Relaxed structures from a DFT study of a free-standing (-201) film of 4 cation layers cut from β (C2/m) Ga2O3; indexed on a 12.2 × 3.0 × 5.8 Å cell, bare

They can include metastable forms, forms that only their symmetry keeps from distorting, and reference structures, such as a clean host or a free molecule. Many lattices were held, and may come from another functional. Learned potentials proposed many of the starting structures, and made any amorphous part.

A film (8 Ga and 12 O atoms), relaxed in r2SCAN+rVV10:
20
Lattice="3.0421 0 0 1.521 7.3714 0 0 0 22.1" pbc="T T F"
O 3.042 5.917 6.979
Ga 1.521 5.095 7.523
O 3.042 0.9 7.669
O 1.522 3.315 7.756
Ga 1.521 0.019 8.365
Ga 3.044 2.505 8.64
O 1.521 6.208 9.234
O 1.52 1.483 9.772
O 3.042 3.96 9.939
Ga 1.521 4.836 10.507
Ga 1.516 1.592 11.593
O 3.037 2.468 12.161
O 1.517 4.944 12.329
O 1.515 0.219 12.866
Ga 3.035 3.921 13.462
Ga 1.516 6.407 13.736
O 1.514 3.111 14.345
O 3.037 5.525 14.432
Ga 1.515 1.33 14.576
O 3.036 0.508 15.121

A film (8 Ga and 12 O atoms), relaxed in r2SCAN+rVV10:
20
Lattice="3.0421 0 0 1.521 7.3714 0 0 0 23.8" pbc="T T F"
O 2.941 6.348 7.009
Ga 1.421 5.551 7.629
O 2.962 1.496 7.85
O 1.387 3.86 8.263
Ga 1.438 0.527 8.397
Ga 2.914 2.979 9.097
O 1.415 6.661 9.224
O 1.467 1.864 10.012
O 2.839 4.454 10.554
Ga 1.31 5.497 10.713
Ga 1.725 1.318 11.763
O 3.96 6.9 11.921
O 3.236 2.022 12.558
O 1.535 4.554 13.407
Ga 1.363 6.362 13.715
Ga 3.118 3.319 13.984
O 2.885 7.04 14.47
O 1.602 2.605 14.923
Ga 1.481 1.028 15.967
O 3.002 0.716 16.791
